Relaxed point defects in XeTe2O2F10 (P21/c)

Each is one defect in a periodic cell, named by the atoms that it adds and removes. Nearby atoms may have rearranged, and its site needn't be the most stable one. Unless it was free, the lattice is the bulk crystal's, which may come from another functional.

Ta in place of one Te atom (F40O8TaTe7Xe4, atomic moments summing to 0.8 μB), loosely relaxed in HSE06:
60
Lattice="0 -9.4648 0 -9.974 0 -0.0449 2.912 0 -9.9135" pbc="T T T"
F -1.928 -6.13 -9.678
F 2.046 -3.468 -9.702
O -0.447 -8.318 -9.171
F -4.505 -7.674 -9.2
F 0.637 -5.907 -9.234
O -7.1 -7.908 -8.523
Te -5.803 -6.582 -8.463
Te -0.776 -6.679 -8.354
F -4.531 -5.254 -8.352
F -0.372 -2.338 -8.13
F -5.979 -2.381 -7.967
F -6.999 -5.416 -7.686
F -1.063 -5.063 -7.512
F -3.422 -2.606 -7.518
F -2.217 -7.323 -7.388
F -4.569 -0.346 -7.417
F 1.378 -0.674 -7.218
F 0.337 -7.094 -6.944
F -5.25 -7.092 -6.781
Te -4.867 -1.952 -6.564
F -1.089 -0.513 -6.543
O 1.48 -3.175 -6.396
Te 0.185 -1.84 -6.446
O -5.201 -3.58 -5.724
F -1.109 -2.938 -5.711
F -6.278 -1.162 -5.691
F -7.737 -8.173 -5.213
F -3.711 -1.391 -5.243
Xe -3.568 -4.725 -4.986
Xe 1.434 -4.702 -4.931
F 0.594 -1.243 -4.755
F -3.336 -8.043 -4.724
F -0.758 -8.183 -4.274
F -5.989 -6.477 -4.258
O -1.917 -5.819 -4.209
O -8.607 -6.3 -3.598
Ta -7.026 -7.868 -3.504
F -5.682 -9.132 -3.356
Te -2.201 -7.464 -3.393
F -1.832 -2.406 -3.175
F -7.38 -2.37 -3.013
F -8.424 -8.864 -2.739
F -2.438 -9.093 -2.564
F -4.821 -2.216 -2.542
F -3.669 -6.875 -2.432
F -6.04 -4.427 -2.38
F -0.087 -4.067 -2.24
F -1.11 -7.019 -1.976
F -6.782 -7.045 -1.835
F -2.555 -4.199 -1.561
Te -6.294 -2.79 -1.581
Te -1.274 -2.879 -1.483
O 0.017 -1.55 -1.459
F -2.563 -1.767 -0.755
O -6.6 -1.125 -0.806
F -7.735 -3.507 -0.7
F -9.126 -5.956 -0.23
F -5.165 -3.329 -0.23
Xe -4.986 -9.444 -0.034
Xe -0.005 -9.448 -0.02

Ta in place of one Te atom (F40O8TaTe7Xe4, charge -1), relaxed in HSE06:
60
Lattice="0 -9.4648 0 -9.974 0 -0.0449 2.912 0 -9.9135" pbc="T T T"
F -1.897 -6.071 -9.666
F 2.035 -3.46 -9.705
O -0.424 -8.276 -9.25
F -4.488 -7.705 -9.165
F 0.672 -5.878 -9.231
O -7.082 -7.914 -8.526
Te -5.783 -6.59 -8.463
Te -0.74 -6.672 -8.367
F -4.501 -5.268 -8.37
F -0.426 -2.291 -8.185
F -5.978 -2.435 -7.98
F -6.974 -5.406 -7.717
F -1.03 -5.081 -7.485
F -3.438 -2.642 -7.527
F -2.185 -7.339 -7.419
F -4.593 -0.391 -7.425
F 1.334 -0.622 -7.28
F 0.369 -7.135 -6.976
F -5.238 -7.076 -6.776
Te -4.882 -1.996 -6.565
F -1.094 -0.512 -6.569
O 1.44 -3.166 -6.473
Te 0.191 -1.846 -6.494
F -1.144 -2.913 -5.756
O -5.192 -3.628 -5.728
F -6.297 -1.223 -5.7
F -3.721 -1.426 -5.254
F -7.613 -8.253 -5.223
Xe -3.55 -4.753 -4.981
Xe -8.534 -4.791 -4.94
F 0.58 -1.229 -4.798
F -3.328 -8.052 -4.712
F -0.767 -8.229 -4.29
F -5.936 -6.424 -4.238
O -1.89 -5.837 -4.217
O -8.513 -6.253 -3.575
Ta -7.165 -7.683 -3.474
F -5.792 -9.007 -3.385
Te -2.177 -7.48 -3.394
F -1.816 -2.413 -3.189
F -7.409 -2.311 -3.025
F -8.469 -8.793 -2.654
F -4.835 -2.134 -2.57
F -2.43 -9.1 -2.547
F -3.617 -6.86 -2.413
F -6.031 -4.357 -2.434
F -0.09 -4.081 -2.226
F -1.073 -7.036 -1.988
F -6.62 -7.124 -1.734
F -2.56 -4.189 -1.571
Te -6.303 -2.734 -1.617
Te -1.269 -2.876 -1.493
O 0.03 -1.558 -1.462
F -2.56 -1.758 -0.782
O -6.611 -1.094 -0.796
F -7.725 -3.479 -0.722
F -5.162 -3.287 -0.278
F -9.085 -5.985 -0.242
Xe -9.956 -9.459 -0.064
Xe -4.976 -9.406 -0.09

Nb in place of one Te atom (F40NbO8Te7Xe4, charge +1, atomic moments summing to 1.7 μB), loosely relaxed in r2SCAN+rVV10:
60
Lattice="0 -9.4648 0 -9.974 0 -0.0449 2.912 0 -9.9135" pbc="T T T"
F -1.924 -6.108 -9.685
F 2.08 -3.474 -9.71
O -0.423 -8.3 -9.193
F -4.513 -7.657 -9.216
F 0.659 -5.898 -9.242
O -7.123 -7.895 -8.549
Te -5.786 -6.531 -8.479
F -4.509 -5.21 -8.355
Te -0.769 -6.644 -8.348
F -0.369 -2.331 -8.169
F -6.004 -2.36 -7.991
F -7.014 -5.389 -7.71
F -3.438 -2.572 -7.554
F -1.047 -5.029 -7.494
F -2.218 -7.305 -7.394
F -4.613 -0.298 -7.429
F 1.389 -0.646 -7.278
F 0.349 -7.098 -6.95
F -5.279 -7.086 -6.796
Te -4.883 -1.921 -6.588
F -1.089 -0.482 -6.592
Te 0.192 -1.812 -6.482
O 1.503 -3.144 -6.436
O -5.212 -3.592 -5.766
F -1.114 -2.908 -5.731
F -6.298 -1.172 -5.676
F -7.752 -8.204 -5.257
F -3.72 -1.398 -5.251
Xe -3.573 -4.724 -4.979
Xe 1.403 -4.719 -4.963
F 0.61 -1.192 -4.792
F -3.355 -8.036 -4.724
F -0.767 -8.181 -4.3
F -6.007 -6.462 -4.286
O -1.905 -5.809 -4.184
O -8.67 -6.322 -3.634
Nb -7.047 -7.888 -3.52
Te -2.207 -7.493 -3.383
F -5.645 -9.126 -3.293
F -1.79 -2.408 -3.193
F -7.381 -2.373 -3.038
F -8.479 -8.889 -2.749
F -2.422 -9.135 -2.559
F -4.809 -2.234 -2.57
F -3.67 -6.904 -2.403
F -6.05 -4.457 -2.385
F -0.054 -4.084 -2.237
F -1.106 -7.031 -1.969
F -6.893 -6.991 -1.844
F -2.558 -4.241 -1.587
Te -6.29 -2.804 -1.607
Te -1.278 -2.92 -1.496
O 0.055 -1.554 -1.477
F -2.543 -1.776 -0.773
O -6.614 -1.102 -0.848
F -7.747 -3.478 -0.7
F -9.145 -5.931 -0.248
F -5.166 -3.305 -0.23
Xe -9.953 -9.439 -0.098
Xe -4.965 -9.437 -0.068

Nb in place of one Te atom (F40NbO8Te7Xe4, charge -1), loosely relaxed in r2SCAN+rVV10:
60
Lattice="0 -9.4648 0 -9.974 0 -0.0449 2.912 0 -9.9135" pbc="T T T"
F 2.073 -3.455 -9.711
F -1.889 -6.156 -9.618
F -4.467 -7.633 -9.197
F 0.702 -5.896 -9.184
O -0.351 -8.348 -9.136
Te -5.777 -6.539 -8.468
O -7.051 -7.907 -8.448
F -4.52 -5.191 -8.394
Te -0.703 -6.738 -8.317
F -0.326 -2.365 -8.154
F -5.992 -2.377 -7.969
F -6.984 -5.363 -7.704
F -0.998 -5.117 -7.45
F -3.42 -2.598 -7.529
F -4.577 -0.317 -7.475
F -2.157 -7.361 -7.32
F 1.377 -0.632 -7.227
F 0.415 -7.121 -6.879
F -5.199 -7.002 -6.769
Te -4.862 -1.915 -6.581
F -1.125 -0.534 -6.603
Te 0.19 -1.828 -6.464
O 1.535 -3.121 -6.389
O -5.227 -3.531 -5.704
F -1.093 -2.954 -5.723
F -6.264 -1.091 -5.717
F -3.675 -1.33 -5.288
F -7.726 -8.255 -5.197
Xe -8.495 -4.72 -4.977
Xe -3.573 -4.651 -4.906
F 0.537 -1.167 -4.777
F -3.391 -7.997 -4.677
F -0.808 -8.203 -4.279
F -5.96 -6.599 -4.308
O -1.896 -5.792 -4.147
Te -7.262 -7.653 -3.51
O -8.551 -6.3 -3.519
F -6.002 -8.997 -3.434
Te -2.217 -7.455 -3.352
F -7.532 -2.376 -3.188
F -1.818 -2.39 -3.202
F -8.489 -8.801 -2.74
F -4.838 -2.102 -2.693
F -5.983 -4.536 -2.619
F -2.461 -9.098 -2.538
F -3.666 -6.855 -2.36
F -0.1 -4.08 -2.272
F -1.084 -7.041 -1.948
F -6.685 -7.173 -1.822
Nb -6.355 -2.849 -1.717
F -2.552 -4.193 -1.571
Te -1.265 -2.871 -1.5
O 0.039 -1.529 -1.514
F -7.87 -3.539 -0.756
F -2.54 -1.744 -0.761
O -6.626 -1.069 -0.841
F -9.144 -5.992 -0.259
F -5.15 -3.339 -0.294
Xe -9.936 -9.458 -0.053
Xe -5.044 -0.034 -0.082

Nb in place of one Te atom (F40NbO8Te7Xe4, atomic moments summing to 0.8 μB), loosely relaxed in r2SCAN+rVV10:
60
Lattice="0 -9.4648 0 -9.974 0 -0.0449 2.912 0 -9.9135" pbc="T T T"
F -1.908 -6.077 -9.662
F 2.059 -3.464 -9.705
O -0.394 -8.278 -9.214
F -4.49 -7.67 -9.18
F 0.673 -5.853 -9.22
O -7.107 -7.895 -8.486
Te -5.793 -6.566 -8.448
Te -0.741 -6.651 -8.348
F -4.513 -5.234 -8.338
F -0.374 -2.329 -8.168
F -6.005 -2.427 -7.982
F -6.993 -5.386 -7.679
F -1.027 -5.048 -7.463
F -3.439 -2.625 -7.527
F -2.19 -7.319 -7.394
F -4.617 -0.36 -7.448
F 1.39 -0.655 -7.256
F 0.376 -7.1 -6.945
F -5.24 -7.072 -6.755
Te -4.895 -1.969 -6.576
F -1.085 -0.486 -6.576
Te 0.187 -1.823 -6.479
O 1.482 -3.168 -6.441
O -5.237 -3.595 -5.712
F -1.123 -2.913 -5.734
F -6.315 -1.176 -5.701
F -7.737 -8.173 -5.252
F -3.729 -1.391 -5.261
Xe -3.56 -4.72 -4.953
Xe 1.427 -4.734 -4.96
F 0.611 -1.219 -4.783
F -3.32 -8.041 -4.721
F -0.73 -8.19 -4.277
F -6.006 -6.429 -4.279
O -1.859 -5.813 -4.196
O -8.613 -6.28 -3.568
Nb -7.007 -7.884 -3.52
F -5.636 -9.163 -3.381
Te -2.175 -7.471 -3.383
F -1.802 -2.427 -3.209
F -7.403 -2.366 -3.052
F -8.468 -8.83 -2.751
F -2.41 -9.11 -2.555
F -4.826 -2.223 -2.591
F -3.655 -6.887 -2.418
F -6.072 -4.433 -2.401
F -0.063 -4.097 -2.241
F -1.085 -7.016 -1.959
F -6.753 -7.048 -1.825
F -2.548 -4.214 -1.579
Te -6.306 -2.778 -1.613
Te -1.258 -2.892 -1.502
O 0.056 -1.564 -1.498
O -6.626 -1.092 -0.858
F -2.551 -1.762 -0.788
F -7.748 -3.484 -0.706
F -5.165 -3.299 -0.253
F -9.113 -5.944 -0.226
Xe -9.94 -9.446 -0.071
Xe -4.961 -9.426 -0.069

Nb in place of one Te atom (F40NbO8Te7Xe4, atomic moments summing to 0.8 μB), relaxed in HSE06:
60
Lattice="0 -9.4648 0 -9.974 0 -0.0449 2.912 0 -9.9135" pbc="T T T"
F -1.912 -6.083 -9.678
F 2.048 -3.457 -9.7
O -0.431 -8.281 -9.225
F -4.489 -7.676 -9.204
F 0.655 -5.87 -9.225
O -7.077 -7.907 -8.523
Te -5.782 -6.58 -8.462
Te -0.758 -6.662 -8.365
F -4.505 -5.258 -8.35
F -0.391 -2.332 -8.149
F -5.981 -2.424 -7.968
F -6.972 -5.411 -7.685
F -1.053 -5.067 -7.488
F -3.426 -2.632 -7.513
F -2.201 -7.33 -7.418
F -4.585 -0.375 -7.444
F 1.365 -0.667 -7.247
F 0.351 -7.108 -6.965
F -5.227 -7.095 -6.783
Te -4.873 -1.972 -6.568
F -1.097 -0.504 -6.563
Te 0.174 -1.833 -6.468
O 1.459 -3.172 -6.419
O -5.199 -3.586 -5.702
F -1.124 -2.922 -5.723
F -6.291 -1.177 -5.71
F -3.722 -1.384 -5.256
F -7.731 -8.154 -5.245
Xe -3.555 -4.71 -4.958
Xe 1.421 -4.716 -4.957
F 0.595 -1.229 -4.781
F -3.314 -8.036 -4.736
F -0.739 -8.174 -4.28
F -6.002 -6.434 -4.28
O -1.899 -5.812 -4.204
O -8.605 -6.273 -3.601
Nb -6.997 -7.876 -3.533
F -5.642 -9.145 -3.403
Te -2.183 -7.463 -3.397
F -1.813 -2.408 -3.182
F -7.38 -2.364 -3.024
F -8.425 -8.835 -2.761
F -2.424 -9.094 -2.576
F -4.818 -2.223 -2.559
F -3.662 -6.88 -2.445
F -6.056 -4.423 -2.367
F -0.078 -4.067 -2.232
F -1.102 -7.019 -1.974
F -6.751 -7.051 -1.853
F -2.548 -4.192 -1.564
Te -6.292 -2.773 -1.588
Te -1.266 -2.873 -1.485
O 0.031 -1.549 -1.462
F -2.558 -1.758 -0.768
O -6.589 -1.096 -0.836
F -7.734 -3.47 -0.692
F -9.101 -5.954 -0.23
F -5.165 -3.299 -0.232
Xe -9.957 -9.453 -0.061
Xe -4.965 -9.423 -0.066

Nb in place of one Te atom (F40NbO8Te7Xe4, charge -1), loosely relaxed in HSE06:
60
Lattice="0 -9.4648 0 -9.974 0 -0.0449 2.912 0 -9.9135" pbc="T T T"
F -1.889 -6.048 -9.666
F 2.028 -3.454 -9.697
O -0.416 -8.257 -9.27
F -4.487 -7.712 -9.158
F 0.678 -5.857 -9.225
O -7.084 -7.912 -8.524
Te -5.78 -6.594 -8.459
Te -0.735 -6.663 -8.372
F -4.497 -5.274 -8.363
F -0.43 -2.3 -8.185
F -5.979 -2.44 -7.98
F -6.97 -5.406 -7.716
F -1.028 -5.082 -7.473
F -3.44 -2.642 -7.522
F -2.181 -7.341 -7.434
F -4.596 -0.393 -7.428
F 1.332 -0.632 -7.288
F 0.373 -7.14 -6.985
F -5.24 -7.082 -6.771
Te -4.887 -1.995 -6.563
F -1.095 -0.512 -6.576
O 1.435 -3.17 -6.47
Te 0.186 -1.848 -6.496
F -1.148 -2.911 -5.755
O -5.206 -3.622 -5.722
F -6.304 -1.223 -5.705
F -3.727 -1.421 -5.253
F -7.618 -8.297 -5.221
Xe -8.528 -4.804 -4.956
Xe -3.554 -4.743 -4.997
F 0.576 -1.228 -4.802
F -3.32 -8.051 -4.725
F -0.761 -8.219 -4.295
F -5.953 -6.409 -4.245
O -1.901 -5.83 -4.217
O -8.525 -6.264 -3.59
Nb -7.173 -7.696 -3.466
F -5.766 -9.009 -3.386
Te -2.176 -7.479 -3.4
F -1.81 -2.421 -3.189
F -7.403 -2.31 -3.027
F -2.423 -9.102 -2.559
F -8.488 -8.803 -2.623
F -4.829 -2.142 -2.569
F -3.62 -6.864 -2.423
F -6.034 -4.357 -2.418
F -0.093 -4.09 -2.212
F -1.077 -7.035 -1.989
F -6.609 -7.135 -1.717
F -2.566 -4.184 -1.564
Te -6.301 -2.727 -1.613
Te -1.269 -2.877 -1.488
O 0.031 -1.56 -1.457
F -2.558 -1.751 -0.785
O -6.604 -1.082 -0.801
F -7.726 -3.463 -0.716
F -5.163 -3.274 -0.269
F -9.079 -5.987 -0.239
Xe -4.96 -9.395 -0.116
Xe -9.956 -0.001 -0.049

N in place of one Te atom (F40NO8Te7Xe4, charge -1), loosely relaxed in r2SCAN+rVV10:
60
Lattice="0 -9.4648 0 -9.974 0 -0.0449 2.912 0 -9.9135" pbc="T T T"
F -1.823 -6.036 -9.662
F 2.141 -3.377 -9.648
O -0.27 -8.247 -9.331
F -4.354 -7.544 -9.235
F 0.731 -5.763 -9.177
O -6.944 -7.844 -8.513
Te -5.675 -6.479 -8.462
Te -0.654 -6.675 -8.377
F -4.418 -5.13 -8.357
F -0.357 -2.437 -8.225
F -5.978 -2.416 -7.969
F -6.903 -5.338 -7.682
F -2.102 -7.427 -7.501
F -3.415 -2.625 -7.489
F -4.579 -0.379 -7.461
F -0.99 -5.145 -7.386
F 1.414 -0.727 -7.393
F 0.516 -7.194 -7.044
F -5.109 -6.979 -6.775
F -1.06 -0.497 -6.769
Te 0.19 -1.84 -6.556
Te -4.881 -1.969 -6.538
O 1.467 -3.195 -6.422
F -1.147 -2.857 -5.763
O -5.24 -3.554 -5.662
F -6.301 -1.095 -5.728
F -3.718 -1.338 -5.239
F -1.018 -7.706 -4.921
Xe 1.262 -4.759 -4.912
F 0.598 -1.114 -4.908
Xe -3.507 -4.728 -4.769
F -3.372 -7.837 -4.689
F -6.333 -7.258 -4.388
O -1.88 -5.653 -3.868
F -7.807 -8.777 -3.726
F -8.816 -6.208 -3.553
F -5.648 -9.093 -3.4
N -6.649 -8.068 -3.253
Te -2.078 -7.542 -3.336
F -1.66 -2.356 -3.172
F -7.34 -2.392 -3.071
F -0.552 -8.633 -2.893
F -2.814 -9.149 -2.667
F -4.762 -2.253 -2.622
F -3.682 -6.897 -2.476
F -6.03 -4.46 -2.36
O -6.718 -7.542 -2.225
F 0.001 -4.076 -2.153
F -1.407 -6.839 -1.702
Te -6.244 -2.773 -1.627
F -2.515 -4.043 -1.491
Te -1.145 -2.81 -1.456
O 0.245 -1.558 -1.464
O -6.532 -1.07 -0.914
F -7.68 -3.446 -0.686
F -2.368 -1.604 -0.742
F -5.101 -3.275 -0.261
Xe -4.844 -9.393 -0.15
F -9.014 -5.863 -0.238
Xe -9.78 -9.39 -0.111

N in place of one Te atom (F40NO8Te7Xe4, charge +1), loosely relaxed in r2SCAN+rVV10:
60
Lattice="0 -9.4648 0 -9.974 0 -0.0449 2.912 0 -9.9135" pbc="T T T"
F -1.873 -6.182 -9.754
Xe -6.72 -0.264 -9.687
F 1.938 -3.553 -9.641
F -4.454 -7.577 -9.345
F 0.705 -5.958 -9.302
O -0.361 -8.371 -9.238
O -6.974 -8.015 -8.576
Te -5.749 -6.537 -8.518
Te -0.717 -6.722 -8.411
F -4.554 -5.149 -8.399
F -0.334 -2.27 -8.218
F -6.047 -2.085 -8.058
F -7.043 -5.525 -7.695
F -1.004 -5.096 -7.578
F -3.483 -2.463 -7.644
F -2.186 -7.363 -7.466
F -4.536 -0.181 -7.463
F 1.454 -0.62 -7.322
F 0.399 -7.161 -7.001
F -5.165 -7.078 -6.857
F -1.023 -0.405 -6.663
Te -4.848 -1.79 -6.581
O 1.506 -3.109 -6.454
Te 0.22 -1.767 -6.521
O -5.287 -3.439 -5.863
F -1.132 -2.805 -5.779
F -6.225 -0.927 -5.718
F -3.634 -1.311 -5.285
Xe -3.572 -4.647 -5.156
Xe 1.276 -4.681 -4.954
F 0.642 -1.102 -4.851
F -3.369 -8.068 -4.848
F -6.424 -7.345 -4.467
O -1.943 -5.815 -4.472
F -0.825 -8.201 -4.165
F -8.872 -6.191 -3.676
F -7.834 -8.8 -3.571
Te -2.325 -7.383 -3.484
F -5.657 -9.017 -3.226
N -6.698 -7.992 -3.213
F -7.34 -2.409 -3.07
F -1.344 -2.165 -3.109
F -3.867 -6.668 -2.724
F -5.845 -4.431 -2.573
F -4.766 -2.117 -2.646
F -2.648 -8.916 -2.502
O -6.775 -7.332 -2.262
F -1.371 -6.716 -2.053
F -0.002 -4.139 -2.114
F -2.585 -3.96 -1.737
Te -6.187 -2.843 -1.688
Te -1.14 -2.878 -1.431
F -0.013 -8.592 -1.27
O -9.563 -1.764 -1.155
F -7.556 -3.716 -0.807
F -2.245 -1.547 -0.757
O -6.604 -1.234 -0.808
F -4.991 -3.356 -0.372
F -9.206 -5.941 -0.252
Xe -4.931 -0.049 -0.073

N in place of one Te atom (F40NO8Te7Xe4, charge +3), loosely relaxed in r2SCAN+rVV10:
60
Lattice="0 -9.4648 0 -9.974 0 -0.0449 2.912 0 -9.9135" pbc="T T T"
F -1.904 -6.177 -9.782
F 1.954 -3.595 -9.667
Xe -6.726 -0.229 -9.726
F 0.672 -5.984 -9.352
F -4.445 -7.555 -9.325
O -0.422 -8.368 -9.222
O -6.983 -7.998 -8.591
Te -5.754 -6.513 -8.523
Te -0.761 -6.648 -8.417
F -4.561 -5.121 -8.374
F -0.324 -2.272 -8.172
F -6.021 -2.079 -8.011
F -7.061 -5.505 -7.701
F -1.01 -5.012 -7.602
F -3.463 -2.444 -7.627
F -2.206 -7.296 -7.46
F -4.517 -0.136 -7.429
F 1.446 -0.618 -7.27
F 0.364 -7.113 -7.024
F -5.194 -7.047 -6.847
Te -4.819 -1.748 -6.573
F -1.066 -0.356 -6.636
Te 0.171 -1.707 -6.486
O 1.479 -3.117 -6.406
O -5.244 -3.445 -5.845
F -1.135 -2.793 -5.752
F -6.213 -0.981 -5.661
F -3.614 -1.332 -5.255
Xe -3.612 -4.677 -5.191
Xe 1.266 -4.694 -5.012
F -3.379 -8.088 -4.861
F 0.66 -1.125 -4.817
O -2.008 -5.819 -4.488
F -6.411 -7.362 -4.433
F -0.843 -8.175 -4.189
F -8.862 -6.198 -3.748
F -7.846 -8.806 -3.554
Te -2.36 -7.434 -3.474
F -5.671 -9.017 -3.177
N -6.719 -7.992 -3.192
F -7.298 -2.451 -3.065
F -1.332 -2.131 -3.104
F -3.892 -6.696 -2.738
F -4.729 -2.177 -2.67
F -5.82 -4.514 -2.615
F -2.659 -8.955 -2.483
O -6.8 -7.328 -2.25
F 0.035 -4.12 -2.159
F -1.391 -6.682 -2.104
F -2.547 -3.981 -1.786
Te -6.127 -2.935 -1.719
Te -1.117 -2.882 -1.44
F -0.046 -8.573 -1.318
O -9.539 -1.77 -1.146
F -7.504 -3.714 -0.791
O -6.501 -1.264 -0.824
F -2.243 -1.582 -0.74
F -4.939 -3.405 -0.391
F -9.194 -5.916 -0.258
Xe -4.917 -0.086 -0.054

N in place of one Te atom (F40NO8Te7Xe4, atomic moments summing to 0.9 μB), loosely relaxed in r2SCAN+rVV10:
60
Lattice="0 -9.4648 0 -9.974 0 -0.0449 2.912 0 -9.9135" pbc="T T T"
Xe -2.021 -0.008 -9.931
F 2.149 -3.408 -9.686
F -1.827 -6.132 -9.621
F 0.745 -5.938 -9.253
O -0.337 -8.364 -9.197
F -4.355 -7.515 -9.244
O -6.944 -7.855 -8.523
Te -5.693 -6.473 -8.48
F -4.448 -5.111 -8.355
Te -0.641 -6.731 -8.331
F -0.431 -2.354 -8.199
F -5.982 -2.31 -8.05
F -6.926 -5.345 -7.692
F -3.43 -2.549 -7.524
F -4.562 -0.263 -7.453
F -2.087 -7.387 -7.363
F -0.901 -5.138 -7.424
F 1.413 -0.732 -7.36
F 0.536 -7.209 -6.99
F -5.118 -6.963 -6.785
Te -4.905 -1.876 -6.617
F -1.014 -0.494 -6.572
O 1.463 -3.259 -6.547
Te 0.216 -1.879 -6.53
O -5.319 -3.531 -5.816
F -6.322 -1.068 -5.763
F -1.12 -2.909 -5.739
F -3.769 -1.373 -5.244
Xe 1.426 -4.68 -4.906
Xe -3.727 -4.595 -4.881
F 0.726 -1.281 -4.857
F -3.189 -8.048 -4.752
F -0.888 -6.965 -4.697
F -6.257 -7.28 -4.359
O -2.119 -5.542 -3.789
F -7.756 -8.779 -3.709
F -0.89 -9.01 -3.598
F -5.594 -9.142 -3.368
F -8.499 -6.014 -3.427
Te -2.089 -7.612 -3.339
N -6.588 -8.092 -3.217
F -1.773 -2.355 -3.166
F -7.34 -2.368 -3.047
F -3.612 -6.786 -2.543
F -4.786 -2.22 -2.549
F -6.012 -4.45 -2.413
F -2.812 -8.976 -2.267
O -6.658 -7.579 -2.18
F -0.053 -4.061 -2.229
F -1.045 -6.998 -1.95
Te -6.275 -2.805 -1.598
F -2.531 -4.096 -1.498
Te -1.191 -2.821 -1.471
O 0.176 -1.539 -1.514
O -6.61 -1.144 -0.803
F -7.725 -3.538 -0.731
F -2.419 -1.653 -0.711
F -9.045 -5.861 -0.252
F -5.145 -3.354 -0.24
Xe -9.805 -9.388 -0.129

N in place of one Te atom (F40NO8Te7Xe4, charge +2, atomic moments summing to 0.8 μB), loosely relaxed in r2SCAN+rVV10:
60
Lattice="0 -9.4648 0 -9.974 0 -0.0449 2.912 0 -9.9135" pbc="T T T"
F -1.881 -6.178 -9.766
Xe -6.711 -0.247 -9.705
F 1.945 -3.566 -9.648
F -4.45 -7.574 -9.34
F 0.694 -5.968 -9.32
O -0.393 -8.369 -9.229
O -6.978 -8.01 -8.586
Te -5.749 -6.531 -8.521
Te -0.734 -6.682 -8.41
F -4.555 -5.141 -8.394
F -0.327 -2.272 -8.193
F -6.042 -2.086 -8.041
F -7.049 -5.521 -7.698
F -1 -5.052 -7.583
F -3.475 -2.461 -7.635
F -2.192 -7.327 -7.463
F -4.533 -0.172 -7.45
F 1.443 -0.613 -7.296
F 0.384 -7.14 -7.009
F -5.175 -7.072 -6.856
F -1.06 -0.367 -6.653
Te -4.842 -1.782 -6.578
Te 0.18 -1.715 -6.506
O 1.481 -3.106 -6.426
O -5.278 -3.444 -5.857
F -1.133 -2.792 -5.766
F -6.229 -0.957 -5.698
F -3.63 -1.321 -5.275
Xe -3.604 -4.674 -5.169
Xe 1.289 -4.691 -4.997
F -3.373 -8.074 -4.853
F 0.65 -1.108 -4.838
F -6.423 -7.352 -4.461
O -1.967 -5.815 -4.475
F -0.831 -8.186 -4.174
F -8.864 -6.169 -3.713
F -7.839 -8.803 -3.568
Te -2.341 -7.398 -3.48
F -5.661 -9.024 -3.216
N -6.701 -7.997 -3.209
F -7.322 -2.427 -3.063
F -1.335 -2.157 -3.108
F -3.879 -6.681 -2.723
F -4.749 -2.144 -2.654
F -5.836 -4.47 -2.589
F -2.654 -8.93 -2.497
O -6.779 -7.337 -2.258
F -1.377 -6.707 -2.07
F 0.016 -4.133 -2.133
F -2.568 -3.967 -1.751
Te -6.156 -2.886 -1.699
Te -1.128 -2.881 -1.434
F -0.023 -8.587 -1.29
O -9.553 -1.765 -1.154
F -7.532 -3.71 -0.797
O -6.553 -1.245 -0.814
F -2.239 -1.559 -0.749
F -4.967 -3.377 -0.376
F -9.202 -5.935 -0.255
Xe -4.919 -0.086 -0.055

N in place of one Te atom (F40NO8Te7Xe4, charge +1), loosely relaxed in HSE06:
60
Lattice="0 -9.4648 0 -9.974 0 -0.0449 2.912 0 -9.9135" pbc="T T T"
F -1.878 -6.197 -9.762
F 1.944 -3.547 -9.667
Xe -6.721 -0.266 -9.682
F -4.459 -7.604 -9.374
F 0.687 -5.968 -9.308
O -0.391 -8.37 -9.23
O -6.961 -8.008 -8.633
Te -5.732 -6.546 -8.553
Te -0.732 -6.724 -8.419
F -4.518 -5.187 -8.423
F -0.347 -2.297 -8.188
F -6.036 -2.078 -8.033
F -7.013 -5.525 -7.736
F -1.025 -5.097 -7.605
F -3.486 -2.473 -7.63
F -2.189 -7.353 -7.469
F -4.523 -0.205 -7.436
F 1.429 -0.633 -7.319
F 0.383 -7.137 -7.009
F -5.175 -7.099 -6.896
F -1.04 -0.437 -6.651
Te -4.843 -1.808 -6.567
Te 0.211 -1.779 -6.506
O 1.485 -3.111 -6.423
O -5.25 -3.448 -5.848
F -1.123 -2.82 -5.747
F -6.218 -0.955 -5.706
F -3.641 -1.326 -5.27
Xe -3.592 -4.662 -5.139
Xe 1.287 -4.695 -4.978
F 0.632 -1.093 -4.853
F -3.371 -8.074 -4.836
F -6.44 -7.339 -4.467
O -1.984 -5.812 -4.469
F -0.843 -8.18 -4.172
F -8.868 -6.179 -3.695
F -7.826 -8.766 -3.562
Te -2.334 -7.375 -3.486
F -5.677 -8.988 -3.256
N -6.706 -7.989 -3.231
F -1.368 -2.11 -3.095
F -7.332 -2.396 -3.034
F -3.872 -6.664 -2.738
F -5.858 -4.416 -2.56
F -4.768 -2.111 -2.619
F -2.651 -8.9 -2.504
O -6.765 -7.327 -2.274
F -1.385 -6.713 -2.06
F 0.004 -4.082 -2.143
F -2.564 -3.951 -1.758
Te -6.181 -2.84 -1.664
Te -1.143 -2.851 -1.438
F 0.063 -8.622 -1.263
O -9.589 -1.736 -1.149
F -7.546 -3.693 -0.782
O -6.55 -1.24 -0.778
F -2.254 -1.553 -0.743
F -4.985 -3.379 -0.37
F -9.166 -5.941 -0.28
Xe -4.915 -0.067 -0.039
